Relaxed crystal structures

TaTl3Po4 (I-43m), relaxed in r2SCAN+rVV10:
{"group": "I-43m", "cell": {"a": 8.407}, "sites": [["Tl", "6b", 0, 0.5, 0.5], ["Ta", "2a", 0, 0, 0], ["Po", "8c", 0.185, 0.185, 0.185]]}

Tl3PS4 (I-43m), relaxed in r2SCAN+rVV10:
{"group": "I-43m", "cell": {"a": 7.54}, "sites": [["Tl", "6b", 0, 0.5, 0.5], ["P", "2a", 0, 0, 0], ["S", "8c", 0.1575, 0.1575, 0.1575]]}

NbTl3Po4 (I-43m), relaxed in r2SCAN+rVV10:
{"group": "I-43m", "cell": {"a": 8.392}, "sites": [["Tl", "6b", 0, 0.5, 0.5], ["Nb", "2a", 0, 0, 0], ["Po", "8c", 0.1857, 0.1857, 0.1857]]}

Tl3VO4 (I-43m), relaxed in r2SCAN+rVV10:
{"group": "I-43m", "cell": {"a": 6.67}, "sites": [["Tl", "6b", 0, 0.5, 0.5], ["V", "2a", 0, 0, 0], ["O", "8c", 0.149, 0.149, 0.149]]}
